Relaxed structures from a DFT study of an O vacancy near the interface of HfO2 on Si(001)

They can include metastable forms and reference structures, such as a clean host or a free molecule. Learned potentials proposed many of the starting structures, and made any amorphous part.

A periodic cell (H4Hf39O89Si104, charge +1, net moment 1 μB), relaxed in r2SCAN:
236
Lattice="10.8885 0 0 0 10.8885 0 -0.3885 -0.5417 31.6355" pbc="T T T"
O 1.321 9.342 0.148
O 1.202 4.147 0.254
Si 7.632 8.365 0.372
Si 0.158 10.477 0.404
Si 5.347 10.691 0.418
Si 2.408 3.064 0.539
Si 7.442 3.169 0.722
Si 5.825 4.965 0.719
Si 10.876 5.181 0.652
Si 2.384 8.212 0.679
Si 1.237 1.307 1.676
Si 9.319 9.467 1.681
Si 6.531 1.323 1.823
Si 9.306 4.012 1.913
Si 3.974 4.098 1.924
Si 6.695 6.784 1.89
Si 3.922 9.488 1.874
Si 1.141 6.739 1.967
Si 8.009 -0.029 3.099
Si 10.727 2.595 3.14
Si 2.552 0.008 3.172
Si 5.283 8.115 3.222
Si 10.625 8.145 3.193
Si 5.219 2.646 3.272
Si 2.588 5.435 3.27
Si 8.055 5.46 3.285
Si 9.354 1.293 4.532
Si 1.192 4.007 4.527
Si 1.156 9.514 4.512
Si 6.666 9.508 4.521
Si 3.878 1.307 4.622
Si 6.631 4.052 4.563
Si 3.915 6.797 4.62
Si 9.384 6.794 4.647
Si 5.294 -0.049 5.914
Si 10.7 -0.045 5.917
Si 2.529 2.686 5.949
Si 8.008 2.68 5.899
Si 5.274 5.406 5.945
Si 10.761 5.392 5.924
Si 2.52 8.162 5.914
Si 7.99 8.16 5.938
Si 1.165 1.322 7.284
Si 6.644 1.323 7.283
Si 3.906 4.047 7.308
Si 9.37 4.043 7.261
Si 1.207 6.767 7.302
Si 6.637 6.786 7.284
Si 3.912 9.494 7.269
Si 9.355 9.495 7.309
Si 2.552 -0.031 8.617
Si 10.716 2.695 8.641
Si 8.018 5.42 8.609
Si 5.258 8.128 8.636
Si 7.995 -0.032 8.668
Si 5.281 2.681 8.654
Si 2.563 5.414 8.681
Si 10.716 8.123 8.658
Si 3.888 1.318 10.002
Si 9.367 1.345 10.009
Si 1.185 4.039 10.028
Si 6.663 4.077 9.975
Si 9.36 6.748 10.018
Si 3.941 6.772 10.034
Si 1.217 9.493 9.99
Si 6.605 9.484 10.011
Si -0.127 -0.011 11.336
Si 8.026 2.745 11.343
Si 5.231 -0.04 11.369
Si 2.547 2.675 11.39
Si 5.309 5.394 11.377
Si 10.73 5.404 11.401
Si 2.569 8.141 11.368
Si 7.949 8.083 11.352
Si 6.585 1.422 12.617
Si 9.356 9.489 12.581
Si 3.938 4.032 12.726
Si 1.252 6.756 12.732
Si 1.197 1.325 12.791
Si 9.378 4.054 12.792
Si 6.632 6.725 12.802
Si 3.891 9.484 12.783
Si 7.987 0.04 13.803
Si 10.698 8.144 13.947
Si 5.28 2.696 14.123
Si 2.652 5.396 14.12
Si 5.228 8.083 14.136
Si 2.551 -0.028 14.183
Si -0.116 2.725 14.178
Si 8.009 5.367 14.198
Si 6.685 9.592 15.156
Si 9.238 1.317 15.293
Si 9.488 6.759 15.403
Si 1.131 9.419 15.415
Si 3.971 1.308 15.556
Si 6.61 4.016 15.596
Si 1.318 4.071 15.563
Si 3.939 6.73 15.643
Si 8.139 8.342 16.411
Si 10.34 10.604 16.535
Si 5.547 -0.006 16.743
Si 0.349 5.872 16.732
Si 1.994 7.626 16.653
Si 7.685 2.284 16.787
Si 2.959 2.955 16.924
Si 5.174 5.208 17.09
O 9.198 9.484 17.199
O 6.636 1.101 17.342
O 7.013 7.646 17.323
O 4.051 4.046 17.579
O 10.604 0.442 18
H 8.381 2.827 17.981
O 4.958 9.931 17.976
H 2.153 8.085 18.054
O -0.012 5.452 18.256
O 2.515 2.3 18.385
O 5.788 5.738 18.526
Hf 6.006 7.987 19.001
Hf 9.242 10.224 19.282
Hf 1.004 1.383 19.433
O 7.706 8.999 19.41
O 1.659 10.282 19.512
O 3.915 7.833 19.554
Hf 3.621 9.828 19.673
O 10.617 2.85 19.791
O 8.116 0.888 19.886
O 8.569 6.152 19.877
O 5.839 2.809 20.031
Hf 10.115 4.863 19.974
Hf 3.847 3.198 20.219
O 10.096 8.755 20.32
Hf 6.829 4.971 20.425
O 2.443 4.604 20.511
O 8.471 3.747 20.581
O 5.435 9.808 20.58
O 6.506 7.124 20.722
O 10.514 0.391 20.767
Hf 6.293 0.882 20.794
O 2.153 1.945 21.022
O 4.809 5.023 21.006
Hf 3.314 6.599 21.163
Hf 8.364 7.863 21.189
Hf 9.231 2.011 21.37
Hf 0.841 9.594 21.49
O 0.324 5.287 21.568
O 1.524 7.661 21.57
O 2.954 10.095 21.591
O 7.568 9.918 21.891
O 7.339 1.94 22.186
O 3.981 2.925 22.263
Hf 1.654 3.831 22.343
O 4.426 7.689 22.297
O 9.132 6.377 22.431
O 6.898 4.968 22.462
O 5.232 0.507 22.633
O -0.222 2.832 22.557
Hf 3.188 0.872 22.754
Hf 5.673 9.146 22.781
O 3.045 5.464 22.943
O 10.182 8.758 22.859
Hf 0.158 6.782 23.017
O 1.09 -0.226 23.249
Hf 5.024 4.54 23.225
O 7.399 7.98 23.234
O 9.235 0.756 23.38
O 2.016 2.26 23.682
Hf 8.602 9.761 23.73
Hf 7.839 6.016 24.027
Hf 0.194 1.477 24.108
Hf 6.793 1.509 24.108
O 0.878 5.045 24.066
O 1.646 7.739 24.343
O 6.015 3.272 24.366
O 6.659 10.375 24.433
O 3.318 -0.253 24.484
O 5.736 6.009 24.509
O 9.948 6.664 24.846
O 4.969 8.605 24.753
Hf 2.632 6.008 24.979
O 3.678 4.25 25.098
O 8.553 4.435 25.219
Hf 1.667 9.58 25.286
O 0.252 2.87 25.544
O 5.127 1.368 25.594
O 8.861 9.632 25.706
O 0.736 0.41 25.796
O 8.006 1.529 25.76
Hf 10.525 4.816 25.787
O 7.663 7.07 25.828
Hf 4.787 10.298 25.91
Hf 5.689 7.275 26.106
Hf 4.376 3.007 26.444
O 3.675 6.855 26.498
O 1.423 5.684 26.562
Hf 9.423 7.785 26.584
O 0.355 8.722 26.724
O 3.058 9.512 26.791
Hf 7.81 3.298 26.866
O 5.952 4.191 26.895
O 6.227 9.207 27.05
Hf 8.02 -0.131 27.33
Hf 0.488 1.84 27.376
O 2.509 2.711 27.36
O 9.79 3.403 27.363
O 9.896 6.007 27.517
O 4.505 0.335 27.946
O 9.827 0.514 27.869
O 7.105 1.7 28.021
O 6.136 6.739 28.108
Hf 2.369 6.694 28.15
O 8.911 8.917 28.217
O 1.442 0.238 28.552
O 7.837 4.327 28.748
O 3.694 5.288 28.675
Hf -0.062 9.739 28.71
O 4.748 2.955 28.765
Hf 3.13 9.952 28.834
Hf 5.871 4.897 28.891
Hf 10.106 4.645 29.037
O 1.638 8.487 29.005
O 0.537 2.992 29.102
O 6.935 -0.448 29.194
Hf 2.51 3.635 29.18
O 1.217 5.389 29.192
O 4.344 8.404 29.202
Hf 6.339 8.478 29.194
Hf 5.65 1.173 29.294
O 7.477 7.343 30.475
O 10.212 10.261 30.522
O 4.41 -0.067 30.622
O 2.79 2.419 30.74
O 5.36 4.866 30.797
H 7.25 2.293 30.869
O 9.778 5.131 30.922
H 2.648 6.996 31.155
O 6.068 8.995 31.55

A periodic cell (H4Hf39O89Si104), relaxed in r2SCAN:
236
Lattice="10.8885 0 0 0 10.8885 0 -0.3885 -0.5417 31.6355" pbc="T T T"
O 1.338 9.345 0.155
O 1.197 4.144 0.271
Si 7.644 8.38 0.379
Si 0.167 10.475 0.392
Si 5.368 10.711 0.425
Si 2.412 3.07 0.536
Si 10.874 5.185 0.646
Si 7.452 3.174 0.729
Si 5.835 4.969 0.717
Si 2.4 8.215 0.682
Si 1.241 1.31 1.671
Si 9.333 9.475 1.688
Si 6.543 1.335 1.841
Si 9.309 4.023 1.921
Si 3.981 4.103 1.922
Si 6.701 6.792 1.89
Si 3.935 9.499 1.874
Si 1.146 6.744 1.963
Si 8.021 -0.022 3.107
Si 10.733 2.6 3.14
Si 2.556 0.013 3.171
Si 5.288 8.122 3.224
Si 10.634 8.149 3.196
Si 5.224 2.656 3.279
Si 2.592 5.44 3.268
Si 8.057 5.469 3.291
Si 9.361 1.301 4.538
Si 1.197 4.013 4.528
Si 1.162 9.521 4.516
Si 6.672 9.514 4.525
Si 3.88 1.314 4.624
Si 6.633 4.062 4.571
Si 3.917 6.804 4.62
Si 9.388 6.803 4.651
Si 5.296 -0.043 5.917
Si 10.705 -0.039 5.922
Si 8.011 2.687 5.904
Si 10.763 5.398 5.926
Si 2.524 8.168 5.918
Si 7.993 8.167 5.944
Si 2.531 2.693 5.952
Si 5.275 5.415 5.95
Si 1.167 1.329 7.289
Si 6.645 1.33 7.287
Si 3.906 4.055 7.312
Si 9.372 4.05 7.266
Si 1.208 6.773 7.305
Si 6.638 6.795 7.289
Si 3.914 9.501 7.273
Si 9.356 9.504 7.315
Si 2.554 -0.024 8.621
Si 10.716 2.702 8.648
Si 8.018 5.427 8.614
Si 5.258 8.136 8.643
Si 7.994 -0.025 8.675
Si 5.281 2.687 8.658
Si 2.562 5.42 8.686
Si 10.715 8.129 8.662
Si 3.888 1.324 10.008
Si 9.365 1.353 10.016
Si 1.183 4.046 10.035
Si 6.662 4.085 9.979
Si 3.937 6.779 10.041
Si 9.358 6.756 10.024
Si 1.215 9.501 9.993
Si 6.604 9.493 10.02
Si -0.129 -0.005 11.342
Si 8.021 2.753 11.349
Si 5.228 -0.033 11.379
Si 2.546 2.679 11.397
Si 5.307 5.401 11.382
Si 10.726 5.412 11.407
Si 2.564 8.15 11.374
Si 7.948 8.091 11.36
Si 6.581 1.431 12.627
Si 9.354 9.497 12.59
Si 3.937 4.038 12.731
Si 1.244 6.766 12.738
Si 1.196 1.328 12.797
Si 9.371 4.063 12.797
Si 6.627 6.735 12.81
Si 3.884 9.49 12.792
Si 7.983 0.047 13.81
Si 10.69 8.151 13.963
Si 5.274 2.703 14.135
Si 2.647 5.408 14.117
Si 5.221 8.092 14.145
Si 2.544 -0.026 14.197
Si -0.122 2.73 14.177
Si 8.003 5.377 14.205
Si 6.676 9.605 15.163
Si 9.238 1.324 15.298
Si 9.469 6.772 15.419
Si 1.121 9.423 15.433
Si 1.31 4.084 15.549
Si 3.963 1.313 15.568
Si 6.603 4.031 15.604
Si 3.928 6.734 15.646
Si 8.109 8.35 16.435
Si 10.324 -0.281 16.554
Si 0.338 5.874 16.731
Si 1.985 7.626 16.667
Si 5.547 0.007 16.759
Si 7.689 2.302 16.789
Si 2.933 2.964 16.919
Si 5.16 5.218 17.101
O 9.176 9.494 17.2
O 6.64 1.121 17.331
O 6.968 7.662 17.328
O 4.043 4.041 17.558
O 10.585 0.444 18.011
H 8.39 2.846 17.978
O 4.982 9.937 17.983
H 2.164 8.063 18.07
O -0.017 5.434 18.245
O 2.452 2.321 18.358
O 5.757 5.751 18.534
Hf 5.978 8.011 19.042
Hf 9.217 10.242 19.303
O 7.713 8.986 19.408
Hf 0.99 1.397 19.454
O 1.661 10.308 19.522
O 3.916 7.882 19.574
Hf 3.647 9.961 19.713
O 10.572 2.843 19.771
O 8.561 6.147 19.848
O 8.076 0.898 19.885
O 5.901 2.91 20.016
Hf 10.1 4.857 19.974
Hf 3.893 3.136 20.207
O 10.108 8.749 20.291
Hf 6.815 4.959 20.431
O 2.462 4.561 20.502
O 8.472 3.76 20.617
O 5.47 9.768 20.613
O 6.513 7.128 20.746
O 10.488 0.384 20.777
Hf 6.221 0.908 20.787
O 4.811 5.038 21.031
O 2.079 1.978 21.058
Hf 3.33 6.603 21.14
Hf 8.386 7.855 21.181
Hf 9.196 2.008 21.375
O 0.333 5.274 21.548
Hf 0.837 9.574 21.476
O 1.515 7.642 21.566
O 2.934 10.063 21.616
O 7.619 9.881 21.886
O 7.307 1.959 22.186
O 4.019 2.907 22.258
Hf 1.659 3.813 22.302
O 4.419 7.675 22.313
O 9.131 6.339 22.412
O 6.896 4.943 22.478
O -0.232 2.824 22.552
O 5.267 0.474 22.667
Hf 3.229 0.885 22.683
O 10.161 8.718 22.825
Hf 5.701 9.115 22.757
O 3.041 5.452 22.933
Hf 0.157 6.761 22.997
Hf 5.017 4.532 23.219
O 7.414 7.958 23.249
O 1.042 -0.282 23.272
O 9.216 0.767 23.387
O 2.035 2.234 23.662
Hf 8.619 9.757 23.719
Hf 7.836 6.005 24.015
Hf 0.211 1.47 24.081
Hf 6.789 1.492 24.093
O 0.872 5.037 24.057
O 1.635 7.729 24.336
O 5.988 3.253 24.399
O 6.689 10.354 24.439
O 3.316 -0.267 24.46
O 5.732 5.994 24.512
O 4.981 8.587 24.746
O 9.94 6.652 24.834
Hf 2.624 6.002 24.951
O 3.663 4.243 25.084
O 8.551 4.417 25.21
Hf 1.67 9.587 25.242
O 0.255 2.858 25.531
O 5.134 1.339 25.588
O 8.88 9.617 25.704
O 0.741 0.404 25.794
O 8.003 1.515 25.764
Hf 10.522 4.801 25.765
O 7.661 7.043 25.841
Hf 4.785 10.277 25.879
Hf 5.687 7.259 26.098
Hf 4.389 2.998 26.4
O 1.417 5.662 26.544
O 3.668 6.84 26.489
Hf 9.424 7.772 26.57
O 0.36 8.708 26.727
Hf 7.807 3.289 26.848
O 3.063 9.497 26.776
O 5.947 4.189 26.893
O 6.236 9.199 27.045
Hf 8.018 -0.134 27.306
O 2.518 2.698 27.339
Hf 0.49 1.828 27.355
O 9.785 3.383 27.354
O 9.902 5.99 27.508
O 4.507 0.328 27.935
O 9.829 0.497 27.859
O 7.108 1.702 28.018
Hf 2.34 6.671 28.118
O 6.127 6.733 28.112
O 8.907 8.897 28.213
O 1.445 0.224 28.548
O 7.835 4.325 28.741
O 3.684 5.292 28.677
Hf -0.059 9.723 28.682
O 4.742 2.954 28.766
Hf 3.134 9.934 28.795
Hf 5.865 4.889 28.88
Hf 10.1 4.626 29.019
O 1.654 8.466 28.997
O 0.541 2.977 29.09
O 6.948 -0.443 29.187
Hf 2.516 3.622 29.153
O 1.209 5.37 29.183
O 4.392 8.45 29.243
Hf 6.374 8.481 29.174
Hf 5.645 1.167 29.276
O 7.496 7.357 30.488
O 10.219 10.238 30.511
O 4.441 -0.025 30.648
O 2.787 2.43 30.739
O 5.369 4.864 30.797
H 7.274 2.292 30.885
O 9.777 5.118 30.913
H 2.664 6.993 31.164
O 6.097 9.02 31.58

A periodic cell (H4Hf39O89Si104, charge +1, net moment 1 μB), relaxed in r2SCAN:
236
Lattice="10.8885 0 0 0 10.8885 0 -0.3885 -0.5417 31.6355" pbc="T T T"
O 1.348 9.373 0.135
O 1.222 4.178 0.248
Si 7.651 8.382 0.382
Si 0.167 10.488 0.406
Si 5.37 10.713 0.417
Si 2.407 3.074 0.556
Si 7.464 3.186 0.724
Si 5.843 4.977 0.718
Si -0.009 5.194 0.652
Si 2.403 8.236 0.674
Si 1.239 1.322 1.686
Si 9.338 9.483 1.694
Si 6.552 1.343 1.829
Si 9.323 4.028 1.925
Si 3.989 4.113 1.923
Si 6.709 6.799 1.892
Si 3.942 9.51 1.872
Si 1.154 6.762 1.956
Si 8.032 -0.005 3.106
Si 2.573 0.03 3.173
Si 10.743 2.615 3.155
Si 5.302 8.139 3.224
Si 10.649 8.165 3.199
Si 5.241 2.668 3.276
Si 2.606 5.461 3.263
Si 8.075 5.483 3.29
Si 9.374 1.314 4.544
Si 1.216 4.035 4.529
Si 1.181 9.538 4.517
Si 6.689 9.53 4.525
Si 3.899 1.331 4.626
Si 6.653 4.076 4.568
Si 3.934 6.82 4.619
Si 9.407 6.817 4.653
Si 5.32 -0.023 5.918
Si 10.728 -0.019 5.923
Si 8.032 2.707 5.907
Si 5.299 5.435 5.947
Si 10.788 5.42 5.93
Si 2.548 8.19 5.919
Si 8.016 8.187 5.943
Si 2.555 2.717 5.952
Si 6.671 1.35 7.29
Si 1.191 1.353 7.288
Si 3.936 4.077 7.312
Si 9.399 4.071 7.267
Si 1.236 6.797 7.307
Si 6.665 6.815 7.288
Si 3.94 9.523 7.275
Si 9.383 9.523 7.314
Si 2.587 0.009 8.62
Si 10.745 2.727 8.65
Si 8.05 5.452 8.614
Si 5.29 8.159 8.643
Si 8.027 -0.002 8.675
Si 5.313 2.712 8.659
Si 2.598 5.449 8.686
Si 10.749 8.157 8.663
Si 3.924 1.355 10.013
Si 9.396 1.378 10.02
Si 1.223 4.071 10.029
Si 6.698 4.107 9.979
Si 3.976 6.805 10.046
Si 9.396 6.781 10.021
Si 1.251 9.536 9.988
Si 6.638 9.516 10.018
Si -0.084 0.032 11.344
Si 5.27 -0.003 11.378
Si 2.589 2.72 11.403
Si 8.053 2.778 11.357
Si -0.113 5.441 11.398
Si 5.348 5.42 11.386
Si 7.986 8.115 11.355
Si 2.61 8.196 11.366
Si 6.604 1.463 12.644
Si 9.395 9.527 12.575
Si 1.297 6.808 12.717
Si 1.248 1.367 12.802
Si 3.981 4.071 12.754
Si 9.427 4.088 12.785
Si 6.674 6.751 12.806
Si 3.93 9.532 12.796
Si 8.029 0.078 13.799
Si -0.148 8.183 13.936
Si 2.714 5.489 14.119
Si 5.271 8.117 14.132
Si 2.605 0.03 14.21
Si 5.284 2.711 14.178
Si -0.059 2.78 14.18
Si 8.063 5.39 14.194
Si 6.717 9.63 15.14
Si 9.296 1.355 15.277
Si 9.533 6.797 15.391
Si 1.185 9.451 15.392
Si 1.382 4.172 15.534
Si 6.672 4.034 15.592
Si 3.972 1.342 15.674
Si 4.009 6.794 15.686
Si 8.169 8.37 16.389
Si 10.396 -0.263 16.495
Si 0.409 5.952 16.728
Si 2.055 7.714 16.693
Si 5.578 -0.031 16.773
Si 7.727 2.273 16.775
Si 2.983 3.106 16.958
Si 5.298 5.259 17.105
O 9.247 9.501 17.162
O 6.714 1.062 17.325
O 7.093 7.695 17.369
O 4.186 4.099 17.601
O 10.644 0.443 17.974
H 8.41 2.817 17.975
O 5.065 9.803 17.957
H 2.083 8.266 18.11
O 0.035 5.515 18.248
O 2.356 2.773 18.44
O 5.956 5.748 18.541
O 2.396 0.118 18.574
Hf 5.996 8.066 18.989
Hf 9.313 10.224 19.214
Hf 1.09 1.411 19.334
O 3.947 7.611 19.469
O 7.675 9.138 19.454
Hf 3.406 9.671 19.522
O 5.087 1.73 19.849
O 10.556 2.868 19.754
O 8.206 0.872 19.862
Hf 10.115 4.87 19.91
O 8.646 6.288 19.892
Hf 3.782 3.209 20.169
O 10.104 8.739 20.271
O 8.375 3.812 20.494
Hf 6.9 5.236 20.468
O 5.242 9.663 20.54
O 2.382 4.674 20.56
O -0.213 0.335 20.663
Hf 6.363 0.516 20.753
O 6.523 7.245 20.806
O 4.884 4.844 20.871
O 2.161 2.036 20.974
Hf 3.198 6.563 21.09
Hf 8.424 7.933 21.237
Hf 9.191 2.061 21.262
O 2.671 10.296 21.334
Hf 0.738 9.487 21.55
O 0.216 5.213 21.586
O 1.457 7.563 21.648
O 7.486 9.86 21.905
O 7.259 1.899 22.041
O 3.991 2.874 22.272
Hf 1.605 3.798 22.334
O 4.305 7.636 22.285
O -0.272 2.765 22.538
O 6.835 5.034 22.477
O 9.046 6.34 22.457
O 5.196 0.373 22.574
Hf 3.184 0.866 22.7
O 10.02 8.675 22.798
Hf 5.604 8.998 22.784
O 3.053 5.398 22.931
Hf 0.077 6.69 23.05
Hf 5.006 4.474 23.213
O 0.956 -0.374 23.339
O 7.359 7.967 23.318
O 9.13 0.725 23.352
O 1.956 2.172 23.632
Hf 8.511 9.735 23.792
Hf 6.775 1.487 24.002
Hf 0.125 1.408 24.089
O 0.852 4.989 24.059
Hf 7.779 5.994 24.07
O 6.115 3.274 24.315
O 3.281 -0.327 24.387
O 1.583 7.676 24.358
O 5.666 5.98 24.54
O 6.608 10.366 24.458
O 4.923 8.567 24.742
O 9.903 6.618 24.869
Hf 2.624 5.957 24.956
O 3.657 4.173 25.103
O 8.527 4.407 25.21
Hf 1.621 9.541 25.265
O 5.032 1.384 25.479
O 0.2 2.813 25.517
O 7.948 1.491 25.72
O 8.847 9.594 25.726
O 0.713 0.38 25.807
Hf 10.491 4.758 25.793
Hf 4.77 10.302 25.846
O 7.615 7.031 25.879
Hf 5.634 7.257 26.129
Hf 4.298 2.94 26.485
O 1.395 5.614 26.536
O 3.621 6.823 26.498
Hf 9.389 7.735 26.616
O 0.319 8.675 26.73
Hf 7.746 3.261 26.813
O 3.05 9.508 26.75
O 5.886 4.141 26.883
O 6.189 9.207 27.026
Hf 7.97 -0.147 27.32
O 9.734 3.353 27.341
Hf 0.434 1.801 27.369
O 2.434 2.685 27.382
O 9.87 5.957 27.52
O 4.47 0.367 27.893
O 9.785 0.47 27.866
O 7.062 1.681 27.989
Hf 2.281 6.635 28.128
O 6.078 6.723 28.126
O 8.863 8.875 28.233
O 1.406 0.207 28.548
O 7.789 4.304 28.719
O 3.624 5.263 28.691
Hf -0.091 9.712 28.715
O 4.696 2.941 28.778
Hf 3.114 9.926 28.772
Hf 5.816 4.869 28.877
Hf 10.016 4.586 29.039
O 1.634 8.456 28.976
O 0.459 2.947 29.114
O 6.913 -0.449 29.177
Hf 2.427 3.611 29.203
O 1.139 5.348 29.184
O 4.376 8.466 29.237
Hf 6.361 8.47 29.203
Hf 5.607 1.162 29.28
O 7.499 7.352 30.489
O 10.196 10.248 30.524
O 4.434 -0.028 30.632
O 2.761 2.398 30.746
O 5.369 4.868 30.792
H 7.271 2.308 30.874
O 9.748 5.106 30.925
H 2.665 7.018 31.149
O 6.095 9.016 31.552

A periodic cell (H4Hf39O89Si104, charge +2), relaxed in r2SCAN:
236
Lattice="10.8885 0 0 0 10.8885 0 -0.3885 -0.5417 31.6355" pbc="T T T"
O 1.305 9.361 0.125
O 1.211 4.19 0.217
Si 7.629 8.374 0.375
Si 0.139 10.49 0.406
Si 5.337 10.698 0.397
Si 2.381 3.073 0.549
Si 10.859 5.196 0.628
Si 7.424 3.182 0.712
Si 5.813 4.981 0.718
Si 2.365 8.228 0.663
Si 1.211 1.322 1.68
Si 9.305 9.482 1.686
Si 6.515 1.333 1.808
Si 9.297 4.024 1.897
Si 3.957 4.112 1.916
Si 6.681 6.798 1.89
Si 3.907 9.501 1.857
Si 1.12 6.755 1.95
Si 7.992 -0.013 3.095
Si 10.707 2.611 3.142
Si 2.542 0.023 3.163
Si 5.267 8.133 3.216
Si 10.614 8.158 3.191
Si 5.207 2.66 3.262
Si 2.568 5.453 3.258
Si 8.048 5.472 3.276
Si 9.335 1.308 4.531
Si 1.178 4.025 4.521
Si 1.146 9.53 4.506
Si 6.65 9.524 4.517
Si 3.866 1.323 4.615
Si 6.62 4.066 4.555
Si 3.897 6.812 4.61
Si 9.373 6.808 4.644
Si 5.28 -0.033 5.912
Si 10.687 -0.029 5.91
Si 2.516 2.703 5.941
Si 7.993 2.696 5.897
Si 5.26 5.422 5.935
Si 10.749 5.408 5.923
Si 2.508 8.178 5.91
Si 7.976 8.175 5.933
Si 1.152 1.339 7.278
Si 6.631 1.34 7.281
Si 3.894 4.063 7.301
Si 9.358 4.059 7.26
Si 1.195 6.784 7.299
Si 6.622 6.803 7.278
Si 3.899 9.51 7.266
Si 9.342 9.512 7.304
Si 2.539 -0.013 8.611
Si 10.704 2.711 8.64
Si 8.004 5.438 8.604
Si 5.246 8.145 8.635
Si 7.984 -0.015 8.666
Si 5.268 2.698 8.65
Si 2.552 5.431 8.677
Si 10.703 8.141 8.653
Si 3.876 1.334 9.998
Si 9.356 1.361 10.01
Si 1.172 4.058 10.025
Si 6.651 4.093 9.972
Si 3.93 6.786 10.034
Si 9.345 6.768 10.012
Si 1.204 9.512 9.984
Si 6.593 9.504 10.011
Si -0.137 0.003 11.337
Si 8.014 2.764 11.343
Si 5.22 -0.019 11.37
Si 2.538 2.693 11.385
Si 5.302 5.41 11.378
Si 10.713 5.425 11.395
Si 7.937 8.101 11.351
Si 2.557 8.161 11.361
Si 6.573 1.445 12.624
Si 9.344 9.503 12.584
Si 3.931 4.045 12.725
Si 1.233 6.781 12.722
Si 1.191 1.343 12.784
Si 9.359 4.081 12.791
Si 6.624 6.742 12.807
Si 3.882 9.497 12.779
Si 7.973 0.055 13.803
Si 10.68 8.156 13.957
Si 5.275 2.724 14.141
Si 2.64 5.425 14.097
Si 5.216 8.096 14.139
Si 2.546 -0.013 14.174
Si -0.128 2.747 14.16
Si 7.997 5.389 14.216
Si 6.677 9.601 15.16
Si 9.223 1.351 15.278
Si 9.478 6.773 15.435
Si 1.125 9.44 15.405
Si 1.304 4.107 15.531
Si 3.973 1.306 15.558
Si 6.592 4.058 15.634
Si 3.912 6.743 15.639
Si 8.13 8.366 16.431
Si 10.343 -0.242 16.505
Si 0.365 5.893 16.744
Si 1.985 7.658 16.657
Si 5.565 0.001 16.764
Si 7.682 2.314 16.788
Si 2.937 2.976 16.86
Si 5.129 5.253 17.131
O 9.192 9.537 17.19
O 6.647 1.121 17.357
O 7.033 7.71 17.404
O 4.05 4.018 17.612
O 10.613 0.497 17.975
H 8.394 2.85 17.977
O 5.015 9.916 18.016
H 2.157 8.107 18.058
O 2.453 2.332 18.324
O 0.088 5.452 18.29
O 5.664 5.883 18.571
Hf 5.938 8.045 19.028
Hf 9.233 10.294 19.225
Hf 0.96 1.457 19.415
O 7.665 9.124 19.457
O 1.68 10.383 19.534
O 3.829 7.934 19.616
Hf 3.658 10.029 19.704
O 10.572 2.925 19.76
O 8.682 6.271 19.778
O 8.133 0.977 19.869
Hf 3.932 3.071 19.95
O 5.812 3.512 19.94
O 4.532 1.028 19.994
Hf 10.192 4.944 20.011
O 10.125 8.832 20.227
Hf 6.943 5.096 20.372
O 3.079 4.788 20.504
O 8.534 3.897 20.698
O 6.556 7.149 20.717
O 5.408 9.6 20.712
O 10.497 0.463 20.767
Hf 6.397 0.564 20.853
O 2.141 2.115 20.974
Hf 8.457 7.897 21.134
Hf 3.155 6.765 21.174
Hf 9.208 2.095 21.373
O 0.649 5.32 21.451
Hf 0.798 9.687 21.476
O 1.467 7.758 21.602
O 2.892 10.173 21.641
O 7.572 9.971 21.902
O 7.273 1.947 22.107
O 4.103 2.955 22.22
Hf 1.838 3.804 22.324
O 9.167 6.242 22.33
O 4.423 7.612 22.331
O 6.603 5.08 22.355
O -0.166 2.856 22.532
O 5.3 0.42 22.698
Hf 3.31 0.905 22.745
O 10.079 8.684 22.722
Hf 5.688 9.028 22.829
O 3.162 5.414 22.966
Hf 0.164 6.751 23.016
O 7.462 7.964 23.19
O 0.926 -0.31 23.321
O 9.164 0.825 23.39
Hf 5.043 4.382 23.462
O 2.066 2.233 23.654
Hf 8.638 9.766 23.738
O 0.914 5.036 24.029
Hf 7.812 6.016 23.997
Hf 0.2 1.503 24.091
Hf 6.872 1.457 24.065
O 1.65 7.706 24.333
O 3.293 -0.232 24.449
O 6.333 3.299 24.453
O 6.727 10.332 24.474
O 5.755 5.992 24.571
O 9.948 6.674 24.791
O 4.953 8.61 24.757
Hf 2.659 5.989 24.981
O 3.729 4.165 25.188
O 8.579 4.476 25.166
Hf 1.646 9.589 25.278
O 5.122 1.409 25.503
O 0.289 2.881 25.53
O 8.945 9.646 25.681
O 0.743 0.432 25.8
O 8.051 1.491 25.757
Hf 10.535 4.812 25.763
O 7.671 7.112 25.761
Hf 4.786 10.332 25.883
Hf 5.696 7.297 26.145
O 1.427 5.672 26.538
O 3.676 6.856 26.496
Hf 4.332 2.895 26.618
Hf 9.438 7.787 26.57
O 0.376 8.698 26.714
Hf 7.753 3.299 26.765
O 3.071 9.551 26.764
O 5.886 4.165 26.916
O 6.227 9.238 27.031
Hf 8.015 -0.116 27.3
O 9.742 3.393 27.3
Hf 0.446 1.841 27.382
O 2.448 2.719 27.437
O 9.881 5.998 27.465
O 4.484 0.436 27.894
O 9.811 0.504 27.879
O 7.06 1.711 27.961
Hf 2.338 6.69 28.148
O 6.15 6.751 28.106
O 8.902 8.904 28.192
O 1.422 0.243 28.55
O 7.818 4.333 28.689
O 3.649 5.287 28.701
Hf -0.069 9.741 28.731
O 4.738 2.961 28.816
Hf 3.135 9.977 28.808
Hf 5.851 4.903 28.891
Hf 10.008 4.636 29.005
O 1.656 8.507 28.992
O 0.445 3.005 29.108
O 6.943 -0.424 29.176
Hf 2.406 3.668 29.244
O 1.149 5.412 29.168
O 4.372 8.451 29.165
Hf 6.365 8.499 29.209
Hf 5.664 1.186 29.309
O 7.492 7.356 30.476
O 10.184 10.269 30.519
O 4.41 -0.059 30.587
O 2.746 2.401 30.739
H 7.213 2.309 30.847
O 5.374 4.896 30.795
O 9.743 5.124 30.896
H 2.627 7.014 31.134
O 6.064 9.004 31.518
